Relaxed structures from a DFT study of interstitial F at the 1/2⟨110⟩ edge dislocation in Cu (Fm-3m)

They can include metastable forms and reference structures, such as a clean host or a free molecule. Learned potentials proposed many of the starting structures, and made any amorphous part.

The defect in the perfect supercell (Cu288F), relaxed in PBEsol with the first 46 atoms held:
289
Lattice="20.1574 0 0 10.0787 18.5157 0 0 0 8.7284" pbc="T T T"
Cu 10.079 0 0
Cu 7.559 6.172 0
Cu 10.079 6.172 0
Cu 12.598 6.172 0
Cu 20.157 12.344 0
Cu 16.378 8.229 0.727
Cu 23.937 8.229 0.727
Cu 10.079 4.115 1.455
Cu 17.638 10.287 1.455
Cu 20.157 10.287 1.455
Cu 22.677 10.287 1.455
Cu 20.157 16.458 1.455
Cu 8.819 6.172 2.182
Cu 11.339 6.172 2.182
Cu 10.079 2.057 2.91
Cu 5.039 8.229 2.91
Cu 15.118 8.229 2.91
Cu 22.677 8.229 2.91
Cu 20.157 14.401 2.91
Cu 8.819 4.115 3.637
Cu 11.339 4.115 3.637
Cu 18.898 10.287 3.637
Cu 21.417 10.287 3.637
Cu 10.079 0 4.364
Cu 7.559 6.172 4.364
Cu 10.079 6.172 4.364
Cu 12.598 6.172 4.364
Cu 20.157 12.344 4.364
Cu 16.378 8.229 5.092
Cu 23.937 8.229 5.092
Cu 10.079 4.115 5.819
Cu 17.638 10.287 5.819
Cu 20.157 10.287 5.819
Cu 22.677 10.287 5.819
Cu 20.157 16.458 5.819
Cu 8.819 6.172 6.546
Cu 11.339 6.172 6.546
Cu 10.079 2.057 7.274
Cu 5.039 8.229 7.274
Cu 15.118 8.229 7.274
Cu 22.677 8.229 7.274
Cu 20.157 14.401 7.274
Cu 8.819 4.115 8.001
Cu 11.339 4.115 8.001
Cu 18.898 10.287 8.001
Cu 21.417 10.287 8.001
Cu 2.548 0.02 0
Cu 5.068 0.013 0.006
Cu 7.573 0.007 0.004
Cu 12.585 0.006 0.004
Cu 15.088 0.012 0.004
Cu 5.04 6.173 0
Cu 15.116 6.172 0
Cu 7.551 12.314 0.016
Cu 10.079 12.326 0.022
Cu 12.607 12.315 0.015
Cu 15.121 12.343 0.001
Cu 25.195 12.342 0
F 10.07 16.983 0.002
Cu 3.802 2.074 0.73
Cu 6.31 2.064 0.732
Cu 8.822 2.06 0.729
Cu 11.335 2.06 0.729
Cu 13.847 2.063 0.731
Cu 16.354 2.072 0.731
Cu 6.298 8.225 0.731
Cu 8.818 8.222 0.735
Cu 11.339 8.222 0.735
Cu 13.859 8.226 0.731
Cu 18.896 8.24 0.723
Cu 21.418 8.24 0.725
Cu 13.867 14.402 0.73
Cu 16.387 14.402 0.722
Cu 18.901 14.4 0.725
Cu 21.414 14.4 0.726
Cu 23.929 14.401 0.721
Cu 26.451 14.401 0.728
Cu 1.315 2.164 0.75
Cu 18.84 2.163 0.751
Cu 8.805 14.364 0.754
Cu 11.353 14.366 0.754
Cu 20.156 4.161 1.449
Cu 5.051 4.122 1.458
Cu 7.564 4.117 1.456
Cu 12.594 4.117 1.455
Cu 15.107 4.122 1.458
Cu 2.542 4.155 1.459
Cu 17.615 4.156 1.459
Cu 7.557 10.275 1.466
Cu 10.079 10.273 1.469
Cu 12.601 10.275 1.466
Cu 15.118 10.287 1.458
Cu 25.197 10.286 1.457
Cu 12.632 16.457 1.471
Cu 15.153 16.462 1.458
Cu 17.655 16.461 1.456
Cu 22.66 16.46 1.455
Cu 25.163 16.461 1.457
Cu 27.685 16.453 1.47
Cu 10.08 16.323 1.807
Cu 1.274 0.021 2.197
Cu 3.79 0.007 2.176
Cu 6.309 0.006 2.188
Cu 8.822 0.003 2.185
Cu 11.335 0.003 2.184
Cu 13.848 0.005 2.186
Cu 16.367 0.004 2.175
Cu 18.883 0.02 2.195
Cu 3.788 6.183 2.185
Cu 6.303 6.173 2.184
Cu 13.854 6.173 2.184
Cu 16.369 6.184 2.186
Cu 18.893 6.195 2.176
Cu 21.42 6.193 2.176
Cu 8.815 12.317 2.205
Cu 11.343 12.318 2.205
Cu 13.859 12.345 2.19
Cu 16.382 12.342 2.178
Cu 18.9 12.342 2.18
Cu 21.416 12.342 2.179
Cu 23.934 12.341 2.177
Cu 26.456 12.344 2.188
Cu 2.539 2.076 2.913
Cu 5.048 2.062 2.915
Cu 7.564 2.061 2.913
Cu 12.594 2.06 2.912
Cu 15.108 2.06 2.914
Cu 17.618 2.075 2.912
Cu 20.156 2.067 2.891
Cu 7.559 8.226 2.915
Cu 10.079 8.222 2.916
Cu 12.599 8.226 2.916
Cu 17.636 8.235 2.909
Cu 20.157 8.24 2.905
Cu 12.6 14.402 2.925
Cu 15.131 14.397 2.901
Cu 17.646 14.398 2.904
Cu 22.67 14.397 2.902
Cu 25.185 14.396 2.9
Cu 27.716 14.4 2.924
Cu 10.079 14.313 3.001
Cu 3.789 4.122 3.642
Cu 6.304 4.117 3.64
Cu 13.854 4.116 3.64
Cu 16.368 4.122 3.641
Cu 18.894 4.128 3.619
Cu 21.419 4.126 3.619
Cu 6.299 10.284 3.642
Cu 13.859 10.285 3.643
Cu 16.38 10.285 3.636
Cu 23.934 10.283 3.635
Cu 13.904 16.459 3.625
Cu 16.402 16.458 3.633
Cu 18.904 16.458 3.636
Cu 21.409 16.458 3.635
Cu 23.912 16.457 3.631
Cu 26.412 16.457 3.621
Cu 8.819 10.273 3.651
Cu 11.34 10.272 3.651
Cu 11.398 16.458 3.725
Cu 28.918 16.455 3.723
Cu 20.157 6.187 4.348
Cu 2.544 0.017 4.361
Cu 5.051 0.003 4.366
Cu 7.565 0.003 4.368
Cu 12.592 0.002 4.366
Cu 15.105 0.001 4.365
Cu 17.612 0.015 4.359
Cu 5.041 6.174 4.367
Cu 15.115 6.173 4.366
Cu 17.636 6.176 4.359
Cu 22.677 6.173 4.36
Cu 7.557 12.338 4.378
Cu 10.079 12.311 4.407
Cu 12.601 12.339 4.378
Cu 15.13 12.335 4.359
Cu 17.645 12.34 4.36
Cu 22.671 12.339 4.359
Cu 25.185 12.333 4.358
Cu 10.078 18.511 4.361
Cu 1.263 2.07 5.065
Cu 3.786 2.062 5.097
Cu 6.303 2.06 5.096
Cu 8.82 2.059 5.094
Cu 11.336 2.058 5.093
Cu 13.853 2.059 5.095
Cu 16.372 2.061 5.096
Cu 18.893 2.069 5.064
Cu 6.299 8.224 5.093
Cu 8.818 8.22 5.097
Cu 11.339 8.22 5.097
Cu 13.859 8.224 5.093
Cu 18.897 8.236 5.086
Cu 21.418 8.235 5.087
Cu 8.805 14.386 5.141
Cu 11.354 14.387 5.14
Cu 13.891 14.384 5.079
Cu 16.398 14.394 5.082
Cu 18.904 14.399 5.088
Cu 21.412 14.398 5.087
Cu 23.917 14.392 5.081
Cu 26.424 14.382 5.078
Cu 2.518 4.118 5.813
Cu 5.041 4.117 5.822
Cu 7.561 4.116 5.821
Cu 12.597 4.116 5.82
Cu 15.116 4.115 5.821
Cu 17.64 4.119 5.813
Cu 20.157 4.154 5.785
Cu 7.557 10.27 5.825
Cu 10.079 10.262 5.835
Cu 12.602 10.27 5.825
Cu 15.125 10.275 5.817
Cu 25.19 10.274 5.817
Cu 10.079 16.444 5.835
Cu 12.692 16.453 5.771
Cu 15.168 16.454 5.809
Cu 17.658 16.457 5.816
Cu 22.655 16.457 5.813
Cu 25.143 16.452 5.806
Cu 27.619 16.451 5.767
Cu 1.274 0.014 6.523
Cu 6.309 0.003 6.55
Cu 8.822 0.002 6.548
Cu 11.335 0.002 6.547
Cu 13.847 0.002 6.548
Cu 18.879 0.01 6.523
Cu 3.778 6.172 6.545
Cu 6.299 6.171 6.548
Cu 13.858 6.17 6.547
Cu 16.378 6.173 6.544
Cu 18.896 6.191 6.534
Cu 21.418 6.19 6.535
Cu 13.883 12.309 6.539
Cu 16.39 12.336 6.542
Cu 18.901 12.342 6.545
Cu 21.413 12.341 6.544
Cu 23.924 12.334 6.542
Cu 26.431 12.306 6.538
Cu 3.794 0.001 6.553
Cu 16.361 0 6.551
Cu 8.814 12.307 6.565
Cu 11.345 12.307 6.565
Cu 20.157 2.161 7.202
Cu 2.514 2.064 7.272
Cu 5.041 2.061 7.276
Cu 7.561 2.06 7.276
Cu 12.595 2.06 7.275
Cu 15.114 2.06 7.275
Cu 17.641 2.064 7.272
Cu 7.559 8.223 7.278
Cu 10.078 8.219 7.282
Cu 12.598 8.223 7.278
Cu 17.637 8.236 7.271
Cu 20.157 8.239 7.268
Cu 12.669 14.305 7.26
Cu 27.645 14.298 7.258
Cu 10.08 14.36 7.292
Cu 15.156 14.387 7.264
Cu 17.653 14.396 7.269
Cu 22.66 14.396 7.268
Cu 25.159 14.384 7.262
Cu 28.657 16.317 7.847
Cu 11.652 16.323 7.854
Cu 3.78 4.119 8
Cu 6.3 4.116 8.002
Cu 13.857 4.116 8.002
Cu 16.377 4.119 7.999
Cu 18.892 4.158 7.989
Cu 21.422 4.158 7.988
Cu 6.296 10.273 8.006
Cu 8.819 10.269 8.016
Cu 11.339 10.27 8.016
Cu 13.862 10.274 8.007
Cu 16.378 10.287 8.003
Cu 23.937 10.286 8.002
Cu 13.982 16.457 8.003
Cu 16.427 16.459 8
Cu 18.908 16.459 8.001
Cu 21.404 16.459 8.001
Cu 23.886 16.458 7.999
Cu 26.329 16.454 8.001
Cu 17.608 0.017 8.727
Cu 20.158 0.391 8.719
Cu 17.633 6.189 8.723
Cu 20.157 6.198 8.72
Cu 22.68 6.188 8.725
Cu 17.64 12.344 8.727
Cu 22.675 12.343 8.726

The defect in the perfect supercell (Cu288F), relaxed in PBEsol with the first 44 atoms held:
289
Lattice="20.1574 0 0 10.0787 18.5157 0 0 0 8.7284" pbc="T T T"
Cu 7.559 6.172 0
Cu 10.079 6.172 0
Cu 17.638 12.344 0
Cu 20.157 12.344 0
Cu 8.819 2.057 0.727
Cu 13.858 8.229 0.727
Cu 23.937 8.229 0.727
Cu 18.898 14.401 0.727
Cu 7.559 4.115 1.455
Cu 10.079 4.115 1.455
Cu 17.638 10.287 1.455
Cu 20.157 10.287 1.455
Cu 8.819 0 2.182
Cu 6.299 6.172 2.182
Cu 8.819 6.172 2.182
Cu 11.339 6.172 2.182
Cu 18.898 12.344 2.182
Cu 8.819 4.115 3.637
Cu 16.378 10.287 3.637
Cu 18.898 10.287 3.637
Cu 21.417 10.287 3.637
Cu 18.898 16.458 3.637
Cu 7.559 6.172 4.364
Cu 10.079 6.172 4.364
Cu 17.638 12.344 4.364
Cu 20.157 12.344 4.364
Cu 8.819 2.057 5.092
Cu 13.858 8.229 5.092
Cu 23.937 8.229 5.092
Cu 18.898 14.401 5.092
Cu 7.559 4.115 5.819
Cu 10.079 4.115 5.819
Cu 17.638 10.287 5.819
Cu 20.157 10.287 5.819
Cu 8.819 0 6.546
Cu 6.299 6.172 6.546
Cu 8.819 6.172 6.546
Cu 11.339 6.172 6.546
Cu 18.898 12.344 6.546
Cu 8.819 4.115 8.001
Cu 16.378 10.287 8.001
Cu 18.898 10.287 8.001
Cu 21.417 10.287 8.001
Cu 18.898 16.458 8.001
Cu 2.586 0 0.002
Cu 5.066 0.002 0.001
Cu 7.566 0 0
Cu 10.071 0 0.001
Cu 12.571 0.001 0.001
Cu 15.05 0 0.002
Cu 5.039 6.171 0
Cu 12.598 6.17 0
Cu 7.557 12.312 0.01
Cu 10.082 12.312 0.01
Cu 25.184 12.323 0
Cu 1.292 2.114 0.738
Cu 3.799 2.067 0.732
Cu 6.308 2.06 0.731
Cu 11.329 2.061 0.731
Cu 13.837 2.067 0.731
Cu 16.344 2.113 0.74
Cu 18.897 2.091 0.714
Cu 6.298 8.222 0.731
Cu 8.819 8.22 0.732
Cu 11.339 8.222 0.731
Cu 16.377 8.238 0.724
Cu 18.898 8.239 0.722
Cu 21.418 8.237 0.723
Cu 11.373 14.347 0.715
Cu 26.425 14.346 0.716
Cu 8.82 14.369 0.74
Cu 13.88 14.393 0.724
Cu 16.387 14.398 0.724
Cu 21.409 14.398 0.724
Cu 23.918 14.391 0.723
F 28.979 17.486 0.728
Cu 17.634 4.147 1.444
Cu 20.16 4.147 1.444
Cu 2.532 4.136 1.455
Cu 5.046 4.12 1.458
Cu 12.592 4.119 1.458
Cu 15.106 4.136 1.456
Cu 7.558 10.27 1.464
Cu 10.08 10.27 1.463
Cu 12.601 10.278 1.458
Cu 15.118 10.288 1.454
Cu 22.677 10.288 1.455
Cu 25.195 10.278 1.458
Cu 12.667 16.46 1.454
Cu 15.146 16.458 1.454
Cu 17.646 16.458 1.454
Cu 20.151 16.458 1.455
Cu 22.651 16.457 1.454
Cu 25.131 16.459 1.452
Cu 10.276 16.302 1.558
Cu 27.523 16.302 1.558
Cu 1.285 0.013 2.185
Cu 3.808 0.009 2.187
Cu 6.314 0.003 2.184
Cu 11.325 0.003 2.184
Cu 13.829 0.007 2.188
Cu 16.353 0.01 2.185
Cu 3.783 6.179 2.183
Cu 13.854 6.179 2.183
Cu 16.374 6.189 2.176
Cu 18.897 6.192 2.173
Cu 21.421 6.189 2.176
Cu 8.819 12.316 2.196
Cu 11.342 12.324 2.192
Cu 13.861 12.342 2.181
Cu 16.38 12.344 2.181
Cu 21.416 12.343 2.181
Cu 23.935 12.342 2.181
Cu 26.454 12.325 2.192
Cu 18.895 0.171 2.384
Cu 2.543 2.073 2.912
Cu 5.052 2.064 2.915
Cu 7.563 2.06 2.912
Cu 10.074 2.06 2.912
Cu 12.585 2.062 2.914
Cu 15.093 2.071 2.912
Cu 17.602 2.118 2.909
Cu 20.192 2.118 2.909
Cu 5.04 8.229 2.913
Cu 7.559 8.224 2.914
Cu 10.078 8.223 2.915
Cu 12.597 8.229 2.913
Cu 15.116 8.235 2.908
Cu 17.638 8.238 2.905
Cu 20.159 8.238 2.905
Cu 22.68 8.235 2.908
Cu 12.607 14.398 2.908
Cu 15.126 14.4 2.906
Cu 17.642 14.4 2.908
Cu 20.155 14.4 2.907
Cu 22.671 14.399 2.906
Cu 25.19 14.397 2.908
Cu 10.079 14.355 2.951
Cu 27.717 14.353 2.951
Cu 3.789 4.123 3.64
Cu 6.304 4.118 3.639
Cu 11.334 4.117 3.64
Cu 13.849 4.122 3.641
Cu 16.365 4.141 3.632
Cu 18.897 4.144 3.624
Cu 21.43 4.141 3.631
Cu 6.299 10.278 3.644
Cu 8.819 10.274 3.648
Cu 11.339 10.278 3.645
Cu 13.859 10.287 3.638
Cu 23.936 10.286 3.638
Cu 13.888 16.459 3.64
Cu 16.392 16.458 3.638
Cu 21.405 16.458 3.636
Cu 23.911 16.458 3.639
Cu 28.977 16.456 3.642
Cu 11.384 16.461 3.674
Cu 26.414 16.459 3.673
Cu 0.035 0.009 4.391
Cu 2.553 0.009 4.359
Cu 5.059 0.003 4.366
Cu 7.565 0.001 4.366
Cu 10.072 0.002 4.364
Cu 12.579 0.003 4.365
Cu 15.085 0.007 4.36
Cu 17.603 0.008 4.393
Cu 5.042 6.174 4.365
Cu 12.595 6.173 4.366
Cu 15.113 6.181 4.362
Cu 17.636 6.189 4.356
Cu 20.159 6.188 4.355
Cu 22.68 6.181 4.362
Cu 7.559 12.326 4.385
Cu 10.08 12.326 4.385
Cu 12.603 12.338 4.365
Cu 15.122 12.343 4.361
Cu 22.674 12.342 4.361
Cu 25.192 12.337 4.364
Cu 1.278 2.076 5.082
Cu 3.791 2.063 5.096
Cu 6.305 2.061 5.096
Cu 11.332 2.059 5.096
Cu 13.846 2.062 5.096
Cu 16.36 2.074 5.083
Cu 18.896 2.069 5.063
Cu 6.299 8.224 5.095
Cu 8.819 8.221 5.096
Cu 11.339 8.224 5.095
Cu 16.377 8.235 5.088
Cu 18.898 8.238 5.087
Cu 21.418 8.235 5.088
Cu 8.82 14.392 5.12
Cu 11.357 14.385 5.1
Cu 13.87 14.397 5.087
Cu 16.385 14.399 5.087
Cu 21.412 14.398 5.087
Cu 23.926 14.396 5.087
Cu 26.439 14.383 5.101
Cu 2.525 4.122 5.818
Cu 5.043 4.117 5.822
Cu 12.595 4.116 5.822
Cu 15.113 4.121 5.818
Cu 17.637 4.134 5.798
Cu 20.158 4.134 5.798
Cu 7.558 10.271 5.828
Cu 10.081 10.271 5.827
Cu 12.603 10.278 5.82
Cu 15.121 10.286 5.817
Cu 22.674 10.285 5.818
Cu 25.193 10.278 5.821
Cu 10.114 16.453 5.79
Cu 12.631 16.453 5.824
Cu 15.137 16.456 5.818
Cu 17.645 16.457 5.819
Cu 20.152 16.457 5.817
Cu 22.658 16.456 5.817
Cu 25.164 16.45 5.824
Cu 27.681 16.452 5.792
Cu 1.303 0 6.51
Cu 3.806 0.001 6.544
Cu 6.312 0.001 6.547
Cu 11.325 0.001 6.546
Cu 13.829 0.001 6.544
Cu 16.333 -0.001 6.51
Cu 18.897 0.004 6.541
Cu 3.78 6.173 6.546
Cu 13.858 6.172 6.546
Cu 16.377 6.182 6.538
Cu 18.897 6.186 6.534
Cu 21.418 6.181 6.538
Cu 13.868 12.337 6.542
Cu 16.383 12.342 6.543
Cu 21.413 12.341 6.544
Cu 23.928 12.336 6.543
Cu 8.819 12.316 6.558
Cu 11.351 12.319 6.551
Cu 26.444 12.319 6.551
Cu 17.637 2.104 7.232
Cu 20.157 2.107 7.232
Cu 2.527 2.062 7.275
Cu 5.046 2.059 7.277
Cu 7.562 2.059 7.276
Cu 10.075 2.058 7.275
Cu 12.591 2.059 7.277
Cu 15.11 2.062 7.275
Cu 5.037 8.224 7.275
Cu 7.558 8.221 7.278
Cu 10.079 8.221 7.278
Cu 12.6 8.224 7.275
Cu 15.119 8.23 7.27
Cu 17.638 8.236 7.268
Cu 20.158 8.236 7.268
Cu 22.676 8.23 7.271
Cu 10.115 14.342 7.273
Cu 27.682 14.342 7.273
Cu 12.623 14.388 7.271
Cu 15.132 14.396 7.269
Cu 17.643 14.399 7.271
Cu 20.154 14.399 7.271
Cu 22.665 14.395 7.268
Cu 25.174 14.387 7.271
Cu 28.978 16.289 7.798
Cu 3.782 4.117 8.002
Cu 6.301 4.116 8.002
Cu 11.337 4.115 8.002
Cu 13.856 4.117 8.002
Cu 16.375 4.135 7.991
Cu 18.898 4.144 7.986
Cu 21.421 4.135 7.99
Cu 6.296 10.27 8.006
Cu 8.819 10.268 8.01
Cu 11.342 10.27 8.006
Cu 13.863 10.28 8
Cu 23.933 10.28 8
Cu 11.364 16.45 7.998
Cu 23.909 16.45 7.996
Cu 26.432 16.447 7.999
Cu 13.887 16.452 7.996
Cu 16.392 16.456 7.999
Cu 21.403 16.456 7.999
Cu 0.194 0.16 8.624
Cu 17.443 0.157 8.627
Cu 15.116 6.18 8.725
Cu 17.637 6.189 8.719
Cu 20.159 6.189 8.719
Cu 22.678 6.181 8.724
Cu 12.611 12.323 8.727
Cu 15.124 12.34 8.725
Cu 22.671 12.339 8.725

The defect in the perfect supercell (Cu288F), relaxed in PBEsol with the first 34 atoms held:
289
Lattice="20.1574 0 0 10.0787 18.5157 0 0 0 8.7284" pbc="T T T"
Cu 10.079 6.172 0
Cu 17.638 12.344 0
Cu 20.157 12.344 0
Cu 6.299 8.229 0.727
Cu 8.819 8.229 0.727
Cu 11.339 8.229 0.727
Cu 18.898 14.401 0.727
Cu 15.118 10.287 1.455
Cu 8.819 6.172 2.182
Cu 18.898 12.344 2.182
Cu 21.417 12.344 2.182
Cu 7.559 8.229 2.91
Cu 10.079 8.229 2.91
Cu 12.598 8.229 2.91
Cu 20.157 14.401 2.91
Cu 8.819 4.115 3.637
Cu 23.937 10.287 3.637
Cu 10.079 6.172 4.364
Cu 17.638 12.344 4.364
Cu 20.157 12.344 4.364
Cu 6.299 8.229 5.092
Cu 8.819 8.229 5.092
Cu 11.339 8.229 5.092
Cu 18.898 14.401 5.092
Cu 15.118 10.287 5.819
Cu 8.819 6.172 6.546
Cu 18.898 12.344 6.546
Cu 21.417 12.344 6.546
Cu 7.559 8.229 7.274
Cu 10.079 8.229 7.274
Cu 12.598 8.229 7.274
Cu 20.157 14.401 7.274
Cu 8.819 4.115 8.001
Cu 23.937 10.287 8.001
Cu 2.645 -0.001 0
Cu 5.04 6.174 0.001
Cu 7.56 6.173 0
Cu 12.597 6.173 0
Cu 7.559 12.326 0.015
Cu 10.08 12.326 0.015
Cu 12.603 12.33 0.005
Cu 15.119 12.344 0.001
Cu 22.678 12.347 0.001
Cu 25.194 12.331 0.005
Cu 25.07 18.513 0
F 18.892 0.525 0.728
Cu 1.286 2.077 0.724
Cu 3.808 2.071 0.732
Cu 6.313 2.064 0.731
Cu 8.819 2.062 0.731
Cu 11.324 2.063 0.732
Cu 13.828 2.07 0.731
Cu 16.347 2.075 0.725
Cu 18.898 2.45 0.715
Cu 13.857 8.228 0.727
Cu 16.373 8.247 0.722
Cu 21.422 8.25 0.722
Cu 23.937 8.232 0.727
Cu 18.898 8.257 0.718
Cu 8.819 14.383 0.749
Cu 11.348 14.372 0.742
Cu 13.862 14.4 0.726
Cu 16.381 14.402 0.724
Cu 21.416 14.401 0.726
Cu 23.936 14.401 0.727
Cu 26.449 14.372 0.743
Cu 20.159 10.298 1.45
Cu 15.127 16.459 1.447
Cu 17.642 16.458 1.448
Cu 20.154 16.458 1.449
Cu 22.67 16.459 1.448
Cu 2.541 4.132 1.456
Cu 5.049 4.122 1.458
Cu 7.562 4.119 1.457
Cu 10.075 4.119 1.457
Cu 12.587 4.12 1.458
Cu 15.094 4.129 1.457
Cu 17.58 4.22 1.477
Cu 20.212 4.222 1.475
Cu 7.559 10.279 1.462
Cu 10.08 10.279 1.462
Cu 12.6 10.282 1.459
Cu 17.636 10.299 1.45
Cu 22.681 10.295 1.453
Cu 25.197 10.283 1.459
Cu 10.095 16.424 1.479
Cu 27.703 16.421 1.481
Cu 12.607 16.46 1.455
Cu 25.191 16.459 1.455
Cu 1.292 -0.001 2.195
Cu 3.814 0.004 2.183
Cu 6.317 0.003 2.181
Cu 8.819 0.002 2.181
Cu 11.321 0.002 2.181
Cu 13.824 0.003 2.183
Cu 3.791 6.181 2.185
Cu 6.304 6.175 2.184
Cu 11.335 6.175 2.183
Cu 13.848 6.179 2.185
Cu 16.356 6.215 2.185
Cu 18.897 6.219 2.175
Cu 21.439 6.215 2.185
Cu 8.82 12.33 2.196
Cu 11.342 12.332 2.193
Cu 13.858 12.345 2.184
Cu 16.378 12.347 2.18
Cu 23.939 12.346 2.185
Cu 26.455 12.332 2.193
Cu 26.425 18.512 2.197
Cu 28.977 18.38 2.534
Cu 2.53 2.065 2.901
Cu 5.049 2.063 2.914
Cu 7.562 2.061 2.914
Cu 10.075 2.061 2.914
Cu 12.588 2.062 2.913
Cu 15.107 2.061 2.902
Cu 17.622 2.078 2.922
Cu 20.17 2.078 2.921
Cu 5.043 8.231 2.911
Cu 15.109 8.244 2.913
Cu 22.686 8.244 2.91
Cu 17.633 8.253 2.902
Cu 20.161 8.252 2.901
Cu 10.083 14.374 2.932
Cu 12.599 14.403 2.916
Cu 15.122 14.401 2.904
Cu 17.641 14.4 2.906
Cu 22.674 14.399 2.905
Cu 25.197 14.402 2.916
Cu 27.713 14.374 2.932
Cu 3.788 4.12 3.641
Cu 6.304 4.119 3.64
Cu 11.334 4.118 3.64
Cu 13.848 4.118 3.641
Cu 16.358 4.133 3.639
Cu 18.896 4.125 3.617
Cu 21.436 4.134 3.638
Cu 6.299 10.283 3.643
Cu 8.819 10.279 3.644
Cu 11.339 10.282 3.643
Cu 13.855 10.292 3.641
Cu 16.376 10.294 3.636
Cu 18.898 10.297 3.631
Cu 21.418 10.292 3.634
Cu 13.872 16.455 3.627
Cu 16.386 16.456 3.628
Cu 18.897 16.457 3.629
Cu 21.41 16.455 3.628
Cu 23.926 16.454 3.627
Cu 28.977 16.37 3.727
Cu 11.341 16.46 3.651
Cu 26.457 16.457 3.651
Cu 2.565 0.001 4.349
Cu 15.073 -0.001 4.349
Cu 17.634 6.186 4.345
Cu 20.16 6.184 4.344
Cu 0.059 0 4.449
Cu 5.064 0 4.358
Cu 7.566 0 4.361
Cu 10.07 0 4.36
Cu 12.573 -0.001 4.357
Cu 5.045 6.174 4.367
Cu 7.562 6.173 4.365
Cu 12.594 6.174 4.367
Cu 15.109 6.181 4.368
Cu 22.686 6.181 4.367
Cu 7.559 12.33 4.379
Cu 10.08 12.329 4.379
Cu 12.599 12.344 4.371
Cu 15.121 12.344 4.362
Cu 22.674 12.341 4.362
Cu 25.197 12.342 4.369
Cu 27.658 18.513 4.45
Cu 1.284 2.075 5.085
Cu 3.791 2.061 5.092
Cu 6.305 2.06 5.096
Cu 8.818 2.059 5.095
Cu 11.332 2.06 5.094
Cu 13.845 2.059 5.092
Cu 16.352 2.072 5.086
Cu 18.896 2.053 5.087
Cu 13.855 8.232 5.093
Cu 16.376 8.234 5.086
Cu 18.897 8.245 5.074
Cu 21.417 8.231 5.085
Cu 23.939 8.23 5.093
Cu 8.82 14.368 5.133
Cu 11.341 14.397 5.105
Cu 13.87 14.393 5.085
Cu 16.386 14.398 5.085
Cu 21.412 14.397 5.086
Cu 23.926 14.391 5.085
Cu 26.455 14.395 5.105
Cu 2.526 4.12 5.823
Cu 5.043 4.118 5.823
Cu 7.559 4.117 5.821
Cu 10.076 4.116 5.82
Cu 12.593 4.117 5.822
Cu 15.112 4.119 5.823
Cu 17.633 4.127 5.79
Cu 20.161 4.128 5.79
Cu 7.558 10.277 5.825
Cu 10.079 10.276 5.825
Cu 12.599 10.282 5.822
Cu 17.638 10.293 5.812
Cu 20.158 10.293 5.812
Cu 22.675 10.283 5.816
Cu 25.196 10.281 5.82
Cu 12.631 16.442 5.804
Cu 22.658 16.45 5.807
Cu 25.165 16.439 5.805
Cu 15.139 16.451 5.807
Cu 17.645 16.456 5.811
Cu 20.152 16.455 5.81
Cu 10.094 16.444 5.866
Cu 27.703 16.443 5.868
Cu 6.32 -0.001 6.541
Cu 8.819 0 6.543
Cu 11.316 -0.001 6.539
Cu 3.781 6.175 6.548
Cu 6.301 6.173 6.548
Cu 11.337 6.173 6.548
Cu 13.856 6.173 6.548
Cu 16.38 6.176 6.539
Cu 18.898 6.212 6.511
Cu 21.415 6.176 6.539
Cu 13.866 12.331 6.544
Cu 16.382 12.342 6.544
Cu 23.93 12.33 6.543
Cu 11.433 18.511 6.495
Cu 13.909 18.512 6.534
Cu 23.884 18.51 6.533
Cu 26.361 18.509 6.495
Cu 8.82 12.319 6.563
Cu 11.342 12.328 6.552
Cu 26.455 12.327 6.552
Cu 28.977 18.502 6.561
Cu 17.619 2.068 7.248
Cu 20.172 2.071 7.249
Cu 2.535 2.059 7.278
Cu 5.049 2.06 7.276
Cu 7.562 2.06 7.277
Cu 10.074 2.059 7.276
Cu 12.587 2.059 7.275
Cu 15.101 2.058 7.278
Cu 5.038 8.228 7.275
Cu 15.119 8.229 7.27
Cu 17.637 8.249 7.261
Cu 20.16 8.249 7.261
Cu 22.676 8.23 7.271
Cu 10.085 14.364 7.292
Cu 12.624 14.365 7.265
Cu 15.132 14.392 7.267
Cu 17.643 14.398 7.271
Cu 22.665 14.393 7.269
Cu 25.171 14.364 7.266
Cu 27.711 14.364 7.293
Cu 18.898 4.219 7.928
Cu 3.781 4.119 8.003
Cu 6.301 4.118 8.003
Cu 11.335 4.117 8.002
Cu 13.855 4.118 8.002
Cu 16.381 4.121 7.999
Cu 21.412 4.123 7.998
Cu 6.299 10.28 8.006
Cu 8.819 10.275 8.009
Cu 11.339 10.28 8.006
Cu 13.86 10.281 8.003
Cu 16.378 10.293 7.997
Cu 18.898 10.298 7.994
Cu 21.42 10.294 7.997
Cu 11.409 16.361 7.986
Cu 13.897 16.444 7.989
Cu 23.9 16.442 7.989
Cu 26.387 16.357 7.986
Cu 28.979 16.417 8.018
Cu 16.394 16.454 7.993
Cu 18.896 16.456 7.995
Cu 21.401 16.455 7.994
Cu 10.395 18.381 8.578
Cu 27.4 18.376 8.577
Cu 5.089 0.001 8.725
Cu 7.572 0.002 8.726
Cu 10.064 0.002 8.727
Cu 12.548 0 8.725
Cu 15.118 6.176 8.726
Cu 17.633 6.217 8.715
Cu 20.163 6.218 8.714
Cu 22.677 6.178 8.726
